Relaxed structures from a DFT study of the etch step HBr(g) → Br (on 2 Ni and 1 Si) + H (on 1 Si) (HBr breaking its H-Br bond) on bare NiSi(010), in the setting Pnma, whose b is the shortest axis

They can include metastable forms and reference structures, such as a clean host or a free molecule. Learned potentials proposed many of the starting structures, and made any amorphous part.

A slab (BrHNi40Si40), relaxed in r2SCAN+rVV10 with the first 32 atoms held:
82
Lattice="10.1792 0 0 0 11.0949 0 0 0 22.5" pbc="T T F"
Si 4.181 0.468 6
Si 9.271 0.468 6
Si 1.636 2.305 6
Si 6.726 2.305 6
Ni 5.048 3.819 6
Ni 10.138 3.819 6
Ni 2.503 4.502 6
Ni 7.593 4.502 6
Si 4.181 6.016 6
Si 9.271 6.016 6
Si 1.636 7.853 6
Si 6.726 7.853 6
Ni 5.048 9.367 6
Ni 10.138 9.367 6
Ni 2.503 10.049 6
Ni 7.593 10.049 6
Ni 2.586 1.045 7.674
Ni 7.676 1.045 7.674
Ni 0.041 1.728 7.674
Ni 5.131 1.728 7.674
Si 3.453 3.242 7.674
Si 8.543 3.242 7.674
Si 0.908 5.079 7.674
Si 5.998 5.079 7.674
Ni 2.586 6.593 7.674
Ni 7.676 6.593 7.674
Ni 0.041 7.276 7.674
Ni 5.131 7.276 7.674
Si 3.453 8.79 7.674
Si 8.543 8.79 7.674
Si 0.908 10.626 7.674
Si 5.998 10.626 7.674
Si 9.267 5.848 9.192
Si 4.181 5.85 9.196
Si 1.636 8.023 9.193
Si 6.723 8.017 9.194
Si 4.168 0.571 9.425
Si 9.253 0.571 9.423
Si 1.619 2.205 9.418
Si 6.708 2.201 9.424
Ni 5.028 3.721 9.365
Ni 10.117 3.721 9.374
Ni 2.473 4.4 9.366
Ni 7.559 4.402 9.352
Ni 5.017 9.465 9.35
Ni 10.106 9.47 9.361
Ni 2.484 10.149 9.368
Ni 7.573 10.146 9.371
Ni 2.582 6.61 10.626
Ni 7.667 6.603 10.627
Ni 0.036 7.266 10.619
Ni 5.126 7.261 10.631
Si 0.873 5.17 10.905
Si 5.964 5.153 10.911
Si 3.427 8.716 10.911
Si 8.508 8.704 10.907
Ni 2.543 1.103 11.238
Ni 10.17 1.675 11.245
Si 3.506 3.318 11.17
Si 8.568 3.321 11.162
Si 0.954 10.55 11.168
Si 6.029 10.545 11.161
Ni 7.622 1.107 11.258
Ni 5.086 1.667 11.262
Ni 2.463 4.938 12.502
Ni 7.551 4.943 12.518
Ni 5.01 8.923 12.522
Ni 10.094 8.926 12.509
Si 4.137 0 12.624
Si 9.21 0.001 12.591
Si 1.565 2.785 12.577
Si 6.67 2.774 12.629
Ni 4.971 4.204 12.621
Ni 10.047 4.211 12.601
Si 4.257 6.425 12.586
Si 9.344 6.435 12.579
Si 6.808 7.445 12.585
Si 1.723 7.461 12.578
Ni 2.431 9.685 12.624
Ni 7.511 9.671 12.605
H 2.177 0.08 14.241
Br 1.402 0.622 15.375

A slab (BrHNi40Si40), relaxed in r2SCAN+rVV10 with the first 32 atoms held:
82
Lattice="10.1792 0 0 0 11.0949 0 0 0 22.5" pbc="T T F"
Si 4.181 0.468 6
Si 9.271 0.468 6
Si 1.636 2.305 6
Si 6.726 2.305 6
Ni 5.048 3.819 6
Ni 10.138 3.819 6
Ni 2.503 4.502 6
Ni 7.593 4.502 6
Si 4.181 6.016 6
Si 9.271 6.016 6
Si 1.636 7.853 6
Si 6.726 7.853 6
Ni 5.048 9.367 6
Ni 10.138 9.367 6
Ni 2.503 10.049 6
Ni 7.593 10.049 6
Ni 2.586 1.045 7.674
Ni 7.676 1.045 7.674
Ni 0.041 1.728 7.674
Ni 5.131 1.728 7.674
Si 3.453 3.242 7.674
Si 8.543 3.242 7.674
Si 0.908 5.079 7.674
Si 5.998 5.079 7.674
Ni 2.586 6.593 7.674
Ni 7.676 6.593 7.674
Ni 0.041 7.276 7.674
Ni 5.131 7.276 7.674
Si 3.453 8.79 7.674
Si 8.543 8.79 7.674
Si 0.908 10.626 7.674
Si 5.998 10.626 7.674
Si 4.18 5.848 9.192
Si 9.269 5.851 9.195
Si 1.633 8.02 9.193
Si 6.726 8.02 9.194
Si 4.163 0.572 9.424
Si 9.255 0.572 9.426
Si 1.618 2.203 9.423
Si 6.711 2.203 9.424
Ni 5.029 3.722 9.367
Ni 10.117 3.723 9.368
Ni 2.47 4.402 9.353
Ni 7.561 4.403 9.354
Ni 5.017 9.468 9.361
Ni 10.105 9.468 9.358
Ni 2.482 10.147 9.37
Ni 7.575 10.147 9.366
Ni 2.579 6.604 10.621
Ni 7.67 6.607 10.629
Ni 0.034 7.263 10.629
Ni 5.125 7.262 10.623
Si 0.876 5.158 10.908
Si 5.968 5.157 10.907
Si 3.418 8.706 10.907
Si 8.509 8.711 10.912
Si 3.487 3.323 11.164
Si 8.577 3.322 11.165
Si 0.946 10.545 11.17
Si 6.044 10.55 11.163
Ni 2.533 1.106 11.252
Ni 7.631 1.106 11.255
Ni 5.084 1.675 11.251
Ni 10.172 1.671 11.257
Ni 2.461 4.949 12.518
Ni 7.551 4.944 12.519
Ni 5.003 8.922 12.517
Ni 10.097 8.926 12.517
Si 4.122 0.002 12.582
Si 1.58 2.777 12.615
Si 6.672 2.773 12.619
Ni 4.969 4.195 12.606
Ni 10.056 4.199 12.608
Si 4.266 6.415 12.574
Si 9.35 6.423 12.586
Si 1.704 7.432 12.577
Si 6.807 7.442 12.588
Ni 2.427 9.657 12.618
Ni 7.511 9.667 12.616
Si 9.215 11.094 12.615
H 4.281 8.95 14.576
Br 4.039 8.787 16.01
